Relaxed surfaces of Ta2NbB2 (Cmmm)

Miller indices refer to the conventional cell with roughly a = 8.8 Å, b = 8.8 Å, c = 3.3 Å. A slab's termination, or an adsorbate's site, needn't be the most stable one. Unless it was free, the lattice is the bulk crystal's, which may come from another functional.

A (110) slab (12 B, 6 Nb and 12 Ta atoms), relaxed in r2SCAN with the first 16 atoms held:
30
Lattice="3.2957 0 0 0 6.1888 0 0 0 32.5638" pbc="T T F"
Ta 0 3.094 11.639
B 0 0.666 12.31
Nb 1.648 5.082 12.737
Ta 1.648 1.984 13.639
B 0 3.737 14.071
Ta 0 6.164 14.733
B 0 2.403 15.395
Ta 1.648 4.155 15.828
Nb 1.648 1.057 16.73
B 0 5.473 17.156
Ta 0 3.045 17.827
B 0 0.616 18.499
Nb 1.648 5.033 18.925
Ta 1.648 1.934 19.827
B 0 3.687 20.26
Ta 0 6.114 20.922
Ta 1.648 2.161 7.608
B 0 3.654 8.078
Ta 0 6.165 8.404
B 0 2.342 9.287
Ta 1.648 4.227 9.662
Nb 1.648 1.077 10.525
B 0 5.538 10.952
B 0 2.367 21.599
Ta 1.648 4.079 22.029
Nb 1.648 1.039 22.884
B 0 5.316 23.267
Ta 0 2.954 24.133
B 0 0.429 24.471
Nb 1.648 5.133 24.952

A (221) slab (20 B, 10 Nb and 20 Ta atoms), relaxed in r2SCAN:
50
Lattice="6.1888 0 0 -0.0497 9.0412 0 0 0 24.9023" pbc="T T F"
B 0.703 0.467 7.609
B 2.38 4.966 7.603
Ta 1.88 2.555 7.736
Nb 1.184 7.056 7.711
Ta 3.066 0.004 7.889
Ta 0.015 4.537 7.893
Nb 5.152 1.927 8.323
B 3.722 4.061 8.325
Ta 4.099 6.452 8.332
B 5.499 8.563 8.313
B 0.664 2.874 9.718
B 2.407 7.39 9.72
Nb 1.119 0.426 9.936
Ta 1.977 4.956 9.934
Ta 3.094 2.39 10.174
Ta -0.017 6.911 10.169
Nb 5.068 4.357 10.496
Ta 4.173 8.876 10.496
B 5.518 1.939 10.676
B 3.743 6.47 10.672
B 2.461 0.738 11.975
B 0.657 5.265 11.97
Nb 1.093 2.847 12.129
Ta 1.995 7.37 12.125
Ta 0.025 0.285 12.451
Ta 3.094 4.805 12.451
Ta 4.193 2.24 12.777
Nb 5.096 6.763 12.773
B 5.532 4.345 12.932
B 3.727 8.873 12.927
B 2.445 3.14 14.231
B 0.671 7.672 14.226
Ta 2.016 0.734 14.406
Nb 1.121 5.254 14.406
Ta 0.017 2.7 14.733
Ta 3.095 7.22 14.728
Nb 5.12 0.143 14.966
Ta 4.212 4.654 14.968
B 3.782 2.221 15.183
B 5.525 6.736 15.184
B 0.689 1.047 16.589
Ta 2.09 3.158 16.57
B 2.467 5.55 16.578
Nb 1.037 7.684 16.58
Ta 3.173 0.565 17.014
Ta -0.015 5.074 17.01
Nb 5.005 2.555 17.192
Ta 4.308 7.056 17.167
B 5.536 0.103 17.293
B 3.809 4.645 17.299

A (100) slab (12 B, 6 Nb and 12 Ta atoms), relaxed in r2SCAN with the first 10 atoms held:
30
Lattice="3.2957 0 0 0 8.7171 0 0 0 27.4618" pbc="T T F"
Nb 1.648 4.359 11.844
Ta 0 2.179 12.482
Ta 0 6.538 12.482
Nb 1.648 0 13.12
B 0 4.359 13.739
B 0 0.946 14.679
Ta 1.648 2.817 14.679
Ta 1.648 5.9 14.679
B 0 7.771 14.679
B 0 4.359 15.618
Nb 1.648 0 7.631
Ta 0 2.141 8.041
Ta 0 6.577 8.041
Nb 1.648 4.359 8.817
B 0 0 9.353
Ta 1.648 1.543 10.287
B 0 3.396 10.261
B 0 5.321 10.261
Ta 1.648 7.174 10.287
B 0 0 11.235
Nb 1.648 0 16.236
Ta 0 2.168 16.876
Ta 0 6.549 16.876
Nb 1.648 4.359 17.568
B 0 0 18.014
B 0 3.458 18.906
B 0 5.259 18.906
Ta 1.648 1.497 19.083
Ta 1.648 7.22 19.083
B 0 0 19.767

A (311) slab (40 B, 20 Nb and 40 Ta atoms), relaxed in r2SCAN:
100
Lattice="9.0414 0 0 -4.1682 13.1492 0 0 0 25.5171" pbc="T T F"
Ta -0.017 8.795 7.575
B 4.152 8.175 8.249
Ta 4.086 1.336 8.273
B 1.768 1.601 8.255
Ta 6.488 7.834 8.254
B 0.475 5.069 8.44
Ta -2.006 12.412 8.446
Ta 4.579 5.784 8.475
Nb 2.002 6.874 8.548
B 2.905 11.658 8.459
Nb 8.601 0.325 8.554
Nb 7.1 4.63 8.676
B -0.437 6.576 8.658
Nb 0.507 11.252 8.717
B 2.029 13.116 8.787
Ta 2.562 3.859 8.93
B -1.621 9.918 8.867
Ta 5.004 10.425 8.914
B 4.935 3.393 8.962
Ta 2.446 9.491 9.42
Ta 0.061 2.936 9.49
Ta 6.502 1.998 10.174
Ta -0.113 8.547 10.241
B 4.064 2.459 10.284
B -2.543 9.018 10.27
B 2.892 5.781 10.421
B -3.696 12.35 10.385
Ta 4.516 0.006 10.617
Nb 1.962 1.134 10.602
Ta 6.938 6.561 10.621
Nb 4.391 7.71 10.601
B 8.595 0.813 10.842
Nb 0.454 5.443 10.774
B 1.98 7.391 10.849
Nb 2.917 12.006 10.79
B 7.397 4.127 11.003
Ta 4.973 4.585 11.022
B 0.806 10.683 11.015
Ta -1.613 11.143 10.996
Ta 2.404 3.672 11.701
Ta 4.855 10.244 11.683
B 6.483 3.204 12.341
Ta -0.163 2.749 12.383
Ta 2.288 9.335 12.382
B -0.108 9.791 12.363
B 5.297 6.533 12.523
B -1.304 13.103 12.515
Nb 4.364 1.9 12.691
Nb -2.24 8.465 12.692
Ta 6.923 0.762 12.759
Nb 2.877 6.208 12.825
Ta 0.318 7.336 12.759
Nb -3.727 12.772 12.827
B 1.941 1.569 13.002
B 4.381 8.14 12.994
Ta -1.651 5.337 13.135
Ta 0.8 11.923 13.135
B 0.745 4.882 13.154
B 3.196 11.469 13.176
Ta 4.824 4.428 13.834
Ta -1.767 11 13.816
Ta 2.25 3.529 14.521
B -0.169 3.989 14.502
Ta 4.705 10.088 14.495
B 2.281 10.545 14.514
B 5.251 0.71 14.675
Nb 6.762 2.666 14.727
B -1.343 7.282 14.668
Nb 0.183 9.23 14.743
Nb 2.843 0.389 14.915
Ta 0.29 1.517 14.9
Nb 5.287 6.962 14.916
Ta 2.741 8.112 14.896
B 4.332 2.323 15.132
B -2.256 8.892 15.097
B 3.18 5.654 15.247
B -3.427 12.213 15.233
Ta 0.75 6.126 15.276
Ta 3.176 12.674 15.343
Ta 0.576 11.737 16.027
Ta 7.233 5.181 16.097
Ta 4.674 4.247 16.603
Ta -1.925 10.814 16.587
B 4.743 11.28 16.555
B 7.65 1.557 16.73
B 2.258 4.755 16.65
Nb 0.13 3.421 16.8
Nb 2.578 10.043 16.841
B 1.074 8.097 16.859
Nb 5.245 1.198 16.963
Nb -1.365 7.799 16.969
Ta 5.1 8.889 17.042
Ta 2.643 2.261 17.071
B 6.774 3.014 17.058
B 0.162 9.603 17.077
Ta 0.719 0.187 17.244
B 5.526 6.498 17.268
Ta 3.191 6.838 17.263
B -1.131 13.071 17.262
Ta 0.653 5.878 17.942

A (131) slab (40 B, 20 Nb and 40 Ta atoms), relaxed in r2SCAN:
100
Lattice="9.0414 0 0 4.3042 13.1988 0 0 0 25.4772" pbc="T T F"
Ta 2.057 0.707 7.584
B 6.157 1.364 8.249
Nb 8.558 1.676 8.23
B 3.841 7.962 8.249
Nb 6.21 8.18 8.232
B 2.557 4.423 8.412
Ta 4.333 10.268 8.445
B 9.238 11.017 8.436
Ta 6.673 3.72 8.474
Ta 4.099 2.617 8.562
Ta 10.777 9.204 8.576
B 1.67 2.916 8.654
Ta 9.234 4.853 8.692
Ta 6.875 11.417 8.714
B 8.377 9.563 8.786
Nb 4.671 5.635 8.904
B 7.076 6.107 8.945
Nb 11.35 12.241 8.888
B 4.756 12.757 8.858
Ta 8.824 13.184 9.416
Ta 2.198 6.565 9.471
Nb 1.964 0.937 10.228
Nb 8.651 7.509 10.155
B 8.558 0.464 10.253
B 6.196 7.048 10.263
B 4.997 3.702 10.416
B 11.687 10.309 10.393
Ta 6.478 1.765 10.587
Ta 9.037 2.912 10.607
Ta 4.12 8.367 10.587
Ta 6.686 9.492 10.595
B 4.078 2.1 10.846
Ta 2.577 4.043 10.759
B 10.767 8.703 10.843
Ta 9.276 10.65 10.777
Nb 7.092 4.894 11.009
B 9.534 5.353 10.983
Nb 4.747 11.51 10.987
B 7.177 11.972 10.996
Ta 4.542 5.813 11.68
Ta 11.229 12.414 11.664
B 8.617 6.284 12.332
Nb 4.369 0.124 12.364
Nb 11.028 6.736 12.364
B 6.262 12.867 12.357
B 7.398 2.919 12.507
B 5.034 9.525 12.5
Ta 8.888 0.989 12.671
Ta 2.42 2.124 12.739
Ta 6.516 7.582 12.665
Ta 9.092 8.724 12.739
Ta 4.993 3.26 12.807
Ta 11.669 9.866 12.812
B 6.482 1.33 12.971
B 4.109 7.923 12.977
Nb 9.511 4.124 13.113
B 2.881 4.581 13.12
Nb 7.156 10.712 13.113
B 9.568 11.164 13.145
Ta 6.956 5.034 13.813
Ta 4.602 11.635 13.797
B 1.966 5.476 14.481
Nb 4.397 5.937 14.491
B 8.65 12.094 14.494
Nb 11.093 12.554 14.468
B 0.761 2.149 14.631
B 7.418 8.744 14.635
Ta 2.262 0.206 14.719
Ta 8.908 6.797 14.7
Ta 4.844 1.337 14.87
Ta 7.402 2.483 14.89
Ta 11.498 7.955 14.882
Ta 5.023 9.08 14.89
B 8.883 0.547 15.061
B 6.498 7.139 15.084
Nb 2.875 3.312 15.25
B 5.322 3.785 15.224
B 11.989 10.4 15.214
Nb 9.534 9.939 15.322
Ta 6.946 10.883 16.006
Ta 9.361 4.264 16.061
B 11.109 11.341 16.532
B 4.388 4.69 16.619
Nb 6.834 5.207 16.589
Nb 4.472 11.812 16.573
B 9.807 7.885 16.691
B 3.17 1.333 16.823
Ta 2.269 6.031 16.763
Ta 8.951 12.595 16.785
Ta 0.74 1.632 16.916
Ta 7.407 8.244 16.902
Ta 7.208 0.529 17.003
B 8.947 6.431 17.041
Ta 4.811 7.18 17.032
B 6.586 13.025 17.065
Nb 5.323 2.573 17.247
B 7.723 2.885 17.228
Nb 11.974 9.268 17.245
B 5.303 9.486 17.228
Ta 2.782 3.542 17.893

A (010) slab (12 B, 6 Nb and 12 Ta atoms), relaxed in r2SCAN with the first 10 atoms held:
30
Lattice="3.2957 0 0 0 8.7873 0 0 0 27.3796" pbc="T T F"
Ta 1.648 4.394 11.809
Ta 0 2.197 12.446
Ta 0 6.59 12.446
Ta 1.648 0 13.084
B 0 4.394 13.68
B 0 0.939 14.625
Nb 1.648 2.835 14.625
Nb 1.648 5.952 14.625
B 0 7.848 14.625
B 0 4.394 15.571
Ta 1.648 0 7.63
Ta 0 2.166 8.023
Ta 0 6.621 8.023
Ta 1.648 4.394 8.81
B 0 0 9.335
B 0 3.435 10.244
B 0 5.353 10.244
Nb 1.648 1.563 10.27
Nb 1.648 7.225 10.27
B 0 0 11.227
Ta 1.648 0 16.165
Ta 0 2.186 16.815
Ta 0 6.602 16.815
Ta 1.648 4.394 17.48
B 0 0 17.923
B 0 3.51 18.806
B 0 5.277 18.806
Nb 1.648 1.509 19.005
Nb 1.648 7.279 19.005
B 0 0 19.666

A (201) slab (32 B, 16 Nb and 32 Ta atoms), relaxed in r2SCAN:
80
Lattice="7.0116 0 0 -3.1858 13.6565 0 0 0 25.4456" pbc="T T F"
B 0.395 0.767 7.67
B 3.187 13.091 7.677
Nb 5.26 1.384 7.97
Nb 3.577 8.286 7.966
B 3.306 2.95 8.181
B 1.759 9.726 8.165
Ta 2.63 0.594 8.674
Ta 5.41 4.083 8.712
Ta 1.127 7.429 8.692
Ta 3.877 10.92 8.651
Ta 0.949 2.771 8.802
Ta 2.856 5.18 8.844
Ta -0.549 9.674 8.838
Ta 1.364 12.086 8.783
B 0.563 5.092 9.504
B -0.954 11.909 9.523
Nb -1.381 6.661 9.746
Nb -2.948 13.469 9.814
B 4.467 8.84 10.035
B 4.842 0.497 10.081
B 6.03 1.99 10.097
B 3.254 7.303 10.052
Nb 3.699 2.615 10.515
Nb 2.136 9.454 10.51
B 1.733 4.163 10.666
B 0.185 11.008 10.657
Ta 1.17 1.846 11.412
Ta -0.577 4.054 11.399
Ta 3.888 5.261 11.39
Ta 1.337 6.46 11.398
Ta -0.406 8.669 11.381
Ta -2.15 10.883 11.385
Ta 2.306 12.093 11.401
Ta -0.247 13.293 11.391
B -0.977 6.341 12.159
B -2.566 13.168 12.186
Nb 5.647 1.072 12.341
Nb 4.071 7.906 12.315
B 3.307 1.705 12.73
B 4.498 3.208 12.732
B 1.737 8.538 12.714
B 2.927 10.041 12.716
Nb 2.163 3.839 13.131
Nb 0.587 10.674 13.105
B 0.199 5.405 13.286
B -1.397 12.234 13.26
Ta 4.897 5.285 14.048
Ta -0.2 7.691 14.046
Ta -1.948 9.9 14.033
Ta 0.742 13.308 14.044
Ta 1.373 0.862 14.061
Ta -0.372 3.076 14.065
Ta 2.347 6.485 14.055
Ta 3.295 12.109 14.055
B 6.05 0.737 14.789
B 4.501 7.582 14.78
Nb 4.098 2.291 14.935
Nb 2.535 9.131 14.93
B 0.204 9.755 15.349
B 1.767 2.905 15.411
B 2.981 4.442 15.393
B 1.392 11.248 15.365
Nb -1.016 11.933 15.631
Nb 0.603 5.084 15.7
B -1.34 6.653 15.942
B -3.009 13.493 15.923
Ta -0.228 2.071 16.608
Ta 3.378 6.566 16.602
Ta -1.727 8.974 16.644
Ta 0.824 7.662 16.734
Ta 1.684 13.316 16.663
Ta 2.357 0.826 16.795
Ta 5.107 4.316 16.754
Ta 3.604 11.152 16.772
B 4.475 2.019 17.281
B 2.928 8.796 17.264
Nb 2.657 3.46 17.479
Nb 0.974 10.362 17.475
B -1.172 10.979 17.776
B -0.139 12.311 17.769

A (021) slab (32 B, 16 Nb and 32 Ta atoms), relaxed in r2SCAN:
80
Lattice="7.0116 0 0 3.0104 13.6962 0 0 0 25.415" pbc="T T F"
B 4.911 2.874 7.672
B 3.872 4.194 7.662
Ta 6.021 4.829 7.993
Ta 7.582 11.739 8.004
B 7.892 6.343 8.165
B 9.352 13.158 8.158
Ta 4.252 0.694 8.647
Ta 1.634 4.032 8.669
Ta 5.827 7.53 8.714
Ta 3.048 10.885 8.692
Nb 6.742 1.866 8.757
Nb 3.293 6.202 8.774
Nb 8.345 8.636 8.82
Nb 4.696 13.121 8.815
B 2.075 1.685 9.52
B 3.653 8.553 9.501
Ta 5.579 10.125 9.744
Ta 4.043 3.252 9.807
B 6.708 12.29 10.049
B 6.427 3.941 10.086
B 5.238 5.422 10.098
B 7.929 10.773 10.064
Ta 7.561 6.061 10.504
Ta 9.03 12.923 10.501
B 0.934 0.773 10.642
B 2.482 7.611 10.647
Nb 3.282 0.657 11.378
Ta 5.825 1.873 11.386
Nb 1.344 3.08 11.381
Ta 3.089 5.298 11.395
Nb 4.813 7.504 11.388
Ta 7.342 8.718 11.376
Nb 2.859 9.926 11.388
Ta 4.575 12.141 11.368
B 5.192 9.814 12.139
B 3.683 2.963 12.166
Ta 5.642 4.523 12.329
Ta 7.125 11.377 12.306
B 7.966 5.172 12.711
B 6.774 6.655 12.714
B 9.444 12.023 12.701
B 8.253 13.507 12.704
Ta 0.554 0.459 13.086
Ta 2.081 7.301 13.109
B 2.513 2.02 13.249
B 4.014 8.865 13.276
Nb 4.852 1.902 14.034
Ta 7.383 3.109 14.029
Nb 2.914 4.326 14.037
Ta 4.632 6.538 14.047
Nb 6.347 8.753 14.027
Ta 8.877 9.96 14.039
Nb 4.394 11.174 14.027
Ta 6.117 13.381 14.02
B 5.262 4.209 14.773
B 6.725 11.068 14.768
Ta 7.189 5.756 14.914
Ta 8.657 12.617 14.911
B 6.781 1.041 15.329
B 3.969 13.256 15.317
B 2.498 6.388 15.367
B 8.289 7.906 15.351
Ta 2.153 1.73 15.608
Ta 3.627 8.554 15.671
B 4.121 3.297 15.895
B 5.554 10.126 15.914
Nb 4.511 5.557 16.6
Nb 7.874 10.042 16.595
Nb 5.913 12.476 16.641
Ta 4.563 0.95 16.746
Nb 6.466 3.117 16.658
Ta 6.158 7.793 16.723
Ta 3.38 11.149 16.701
Ta 1.944 4.288 16.768
B 8.327 12.336 17.25
B 6.866 5.52 17.257
Ta 0.175 0.153 17.422
Ta 1.625 6.939 17.411
B 1.285 2.108 17.743
B 2.324 0.788 17.753

A (111) slab (16 B, 8 Nb and 16 Ta atoms), relaxed in r2SCAN with the first 16 atoms held:
40
Lattice="6.1888 0 0 -0.0497 7.0114 0 0 0 26.3306" pbc="T T F"
B 3.737 3.696 10.981
Nb 1.057 6.817 11.186
Ta 4.155 6.021 11.61
B 0.666 2.142 11.809
Ta 3.094 1.549 12.124
B 5.523 0.956 12.44
Ta 1.984 4.089 12.639
Nb 5.082 3.293 13.063
B 2.403 6.413 13.268
Ta -0.025 5.829 13.579
B 3.737 5.245 13.89
Nb 1.107 1.355 14.095
Ta 4.205 0.559 14.519
B 0.666 3.691 14.718
Ta 3.094 3.098 15.033
B 5.523 2.506 15.349
B 2.416 3.339 7.688
Ta 0.06 2.479 7.85
B 3.751 2.32 8.119
Nb 1.141 5.167 8.346
Ta 4.113 4.456 8.779
Ta 3.107 0.086 9.031
B 0.682 0.519 8.974
B 5.49 6.39 9.467
Ta 1.974 2.481 9.806
Nb 5.067 1.736 10.14
B 2.406 4.89 10.344
Ta -0.013 4.274 10.655
Ta 1.985 5.622 15.544
Nb 5.064 4.866 15.899
B 2.47 0.978 16.181
Ta 0.027 0.35 16.489
B 3.74 6.776 16.782
Nb 1.054 2.921 17.011
Ta 4.275 2.133 17.388
B 0.645 5.228 17.707
Ta 3.11 4.663 17.999
B 5.465 4.152 18.098
Ta 2.048 0.163 18.274
Nb 5.009 6.351 18.71

A (310) slab (32 B, 16 Nb and 32 Ta atoms), relaxed in r2SCAN:
80
Lattice="3.2957 0 0 0 27.5882 0 0 0 26.0062" pbc="T T F"
Ta 0 26.167 7.545
B 0 6.512 8.028
B 0 20.307 8.01
B 0 9.891 8.218
B 0 23.746 8.177
Ta 1.648 22.058 8.347
Ta 1.648 8.246 8.366
Ta 0 2.756 8.711
Nb 1.648 0.436 8.805
Ta 0 16.5 8.77
Nb 1.648 5.063 8.902
Nb 1.648 14.285 8.884
Nb 1.648 18.865 8.889
Ta 1.648 11.116 9.321
Ta 1.648 24.929 9.344
B 0 23.124 9.835
B 0 9.338 9.872
B 0 26.685 9.914
B 0 12.937 9.972
Ta 0 6.898 10.275
Ta 0 20.693 10.259
B 0 0.92 10.493
B 0 14.72 10.51
B 0 4.408 10.656
B 0 18.198 10.659
Ta 1.648 2.666 11.052
Ta 1.648 16.46 11.092
Nb 1.648 8.778 11.552
Ta 0 11.069 11.614
Nb 1.648 22.557 11.555
Ta 0 24.84 11.645
Nb 1.648 27.095 11.71
Nb 1.648 13.327 11.761
Ta 1.648 5.555 12.095
Ta 1.648 19.352 12.084
B 0 3.794 12.454
B 0 17.606 12.481
B 0 7.343 12.7
B 0 21.146 12.693
Ta 0 1.358 12.984
Ta 0 15.169 13.022
B 0 9.183 13.306
B 0 22.968 13.313
B 0 26.508 13.526
B 0 12.732 13.553
Ta 1.648 10.972 13.911
Ta 1.648 24.763 13.922
Nb 1.648 3.199 14.245
Nb 1.648 17.019 14.296
Ta 0 5.457 14.392
Ta 0 19.275 14.361
Nb 1.648 7.748 14.454
Nb 1.648 21.558 14.451
Ta 1.648 0.067 14.914
Ta 1.648 13.86 14.954
B 0 12.118 15.35
B 0 25.917 15.347
B 0 1.806 15.496
B 0 15.606 15.513
Ta 0 9.628 15.732
Ta 0 23.422 15.747
B 0 3.59 16.035
B 0 7.189 16.134
B 0 17.429 16.092
B 0 20.99 16.171
Ta 1.648 5.41 16.686
Ta 1.648 19.185 16.662
Nb 1.648 2.241 17.122
Nb 1.648 11.463 17.104
Nb 1.648 25.25 17.117
Ta 0 0.026 17.236
Nb 1.648 16.091 17.202
Ta 0 13.771 17.295
Ta 1.648 8.28 17.64
Ta 1.648 22.057 17.659
B 0 6.635 17.788
B 0 20.368 17.829
B 0 10.015 17.979
B 0 23.807 17.996
Ta 0 17.948 18.462

A (210) slab (24 B, 12 Nb and 24 Ta atoms), relaxed in r2SCAN:
60
Lattice="3.2957 0 0 0 19.5235 0 0 0 25.819" pbc="T T F"
Nb 1.648 6.5 7.729
B 0 12.615 7.717
Ta 1.648 3.308 7.826
Ta 0 8.733 7.934
Ta 0 18.542 8.015
B 0 1.69 8.066
Ta 1.648 14.303 8.289
B 0 15.992 8.347
Nb 1.648 11.067 8.387
B 0 5.014 8.626
B 0 6.742 9.397
Nb 1.648 0.696 9.474
Ta 1.648 17.03 9.642
B 0 15.17 9.906
Ta 0 2.989 10.006
Ta 0 12.691 9.999
B 0 10.169 10.052
Ta 1.648 8.382 10.226
Nb 1.648 5.208 10.441
B 0 18.681 10.455
B 0 0.848 11.342
Nb 1.648 14.357 11.54
Ta 1.648 11.109 11.624
B 0 9.327 11.778
Ta 0 6.852 11.942
Ta 0 16.605 11.932
B 0 4.327 12.097
Ta 1.648 2.507 12.208
Nb 1.648 18.819 12.312
B 0 12.796 12.478
B 0 14.512 13.341
Nb 1.648 8.489 13.507
Ta 1.648 5.277 13.611
B 0 3.457 13.722
Ta 0 0.933 13.878
Ta 0 10.703 13.887
B 0 17.981 14.041
Ta 1.648 16.198 14.195
Nb 1.648 12.951 14.279
B 0 6.936 14.477
Nb 1.648 2.576 15.378
B 0 8.627 15.364
Ta 1.648 18.926 15.593
Ta 0 4.795 15.813
Ta 0 14.617 15.82
B 0 17.138 15.767
B 0 12.137 15.913
Ta 1.648 10.278 16.177
Nb 1.648 7.088 16.345
B 0 1.042 16.422
B 0 2.77 17.193
Nb 1.648 16.241 17.432
B 0 11.315 17.472
Ta 1.648 13.005 17.53
B 0 6.094 17.753
Ta 0 8.766 17.804
Ta 0 18.575 17.885
Ta 1.648 4.476 17.993
Nb 1.648 1.284 18.09
B 0 14.693 18.102

A (001) slab (16 B, 8 Nb and 16 Ta atoms), relaxed in r2SCAN with the first 20 atoms held:
40
Lattice="6.1888 0 0 0.0497 6.1886 0 0 0 26.4348" pbc="T T F"
Nb 1.107 1.098 10.746
Ta 4.205 2 10.746
Ta 2.033 4.189 10.746
Nb 5.132 5.091 10.746
Ta 3.094 0 12.393
B 5.523 0.671 12.393
B 2.452 2.433 12.393
Ta 0.025 3.094 12.393
B 3.786 3.756 12.393
B 0.716 5.517 12.393
Nb 1.107 1.098 14.041
Ta 4.205 2 14.041
Ta 2.033 4.189 14.041
Nb 5.132 5.091 14.041
Ta 3.094 0 15.689
B 5.523 0.671 15.689
B 2.452 2.433 15.689
Ta 0.025 3.094 15.689
B 3.786 3.756 15.689
B 0.716 5.517 15.689
Nb 1.12 1.111 7.521
Ta 4.171 2.034 7.546
Ta 2.067 4.155 7.546
Nb 5.118 5.077 7.521
B 5.523 0.671 9.048
B 0.715 5.517 9.048
Ta 3.094 0 9.09
B 2.444 2.424 9.096
Ta 0.025 3.094 9.09
B 3.795 3.764 9.096
Nb 1.145 1.136 17.351
Ta 4.24 1.965 17.355
Ta 1.999 4.224 17.355
Nb 5.094 5.053 17.351
B 5.581 0.612 18.845
B 0.657 5.576 18.845
B 2.505 2.485 18.853
B 3.734 3.704 18.853
Ta 3.094 0 19.019
Ta 0.025 3.094 19.019

A (130) slab (32 B, 16 Nb and 32 Ta atoms), relaxed in r2SCAN:
80
Lattice="3.2957 0 0 0 27.7658 0 0 0 25.9351" pbc="T T F"
Ta 0 0.058 7.549
B 0 6.016 8.002
B 0 19.913 8.025
B 0 2.513 8.179
B 0 16.472 8.209
Nb 1.648 4.207 8.326
Nb 1.648 18.126 8.342
Ta 0 9.786 8.728
Ta 0 23.637 8.686
Ta 1.648 25.964 8.802
Ta 1.648 7.414 8.889
Ta 1.648 12.023 8.875
Ta 1.648 21.31 8.904
Nb 1.648 1.297 9.33
Nb 1.648 15.219 9.284
B 0 3.135 9.825
B 0 17.017 9.855
B 0 27.29 9.906
B 0 13.363 9.958
Ta 0 5.566 10.238
Ta 0 19.452 10.258
B 0 11.583 10.488
B 0 25.474 10.473
B 0 8.077 10.627
B 0 21.954 10.633
Nb 1.648 23.707 11.036
Nb 1.648 9.828 11.062
Ta 1.648 3.683 11.531
Ta 1.648 17.552 11.526
Ta 0 1.384 11.618
Ta 0 15.251 11.573
Ta 1.648 12.969 11.716
Ta 1.648 26.875 11.678
Nb 1.648 6.898 12.059
Nb 1.648 20.784 12.075
B 0 22.558 12.443
B 0 8.661 12.461
B 0 5.072 12.663
B 0 18.966 12.675
Ta 0 11.104 12.982
Ta 0 25.005 12.953
B 0 3.271 13.272
B 0 17.143 13.26
B 0 13.551 13.492
B 0 27.448 13.474
Nb 1.648 1.445 13.877
Nb 1.648 15.325 13.86
Ta 1.648 23.14 14.219
Ta 0 6.959 14.317
Ta 1.648 9.234 14.257
Ta 1.648 4.66 14.404
Ta 1.648 18.557 14.409
Ta 0 20.858 14.363
Nb 1.648 12.401 14.899
Nb 1.648 26.281 14.873
B 0 0.266 15.308
B 0 14.155 15.302
B 0 24.526 15.447
B 0 10.635 15.462
Ta 0 2.777 15.697
Ta 0 16.657 15.677
B 0 8.819 16.029
B 0 22.746 15.977
B 0 5.208 16.11
B 0 19.092 16.08
Nb 1.648 7.046 16.605
Nb 1.648 20.89 16.651
Ta 1.648 0.929 17.047
Ta 1.648 14.799 17.031
Ta 1.648 10.145 17.133
Ta 1.648 24.086 17.06
Ta 0 12.471 17.249
Ta 0 26.322 17.207
Nb 1.648 4.136 17.61
Nb 1.648 17.983 17.593
B 0 19.636 17.726
B 0 5.83 17.756
B 0 2.327 17.933
B 0 16.195 17.91
Ta 0 8.285 18.386
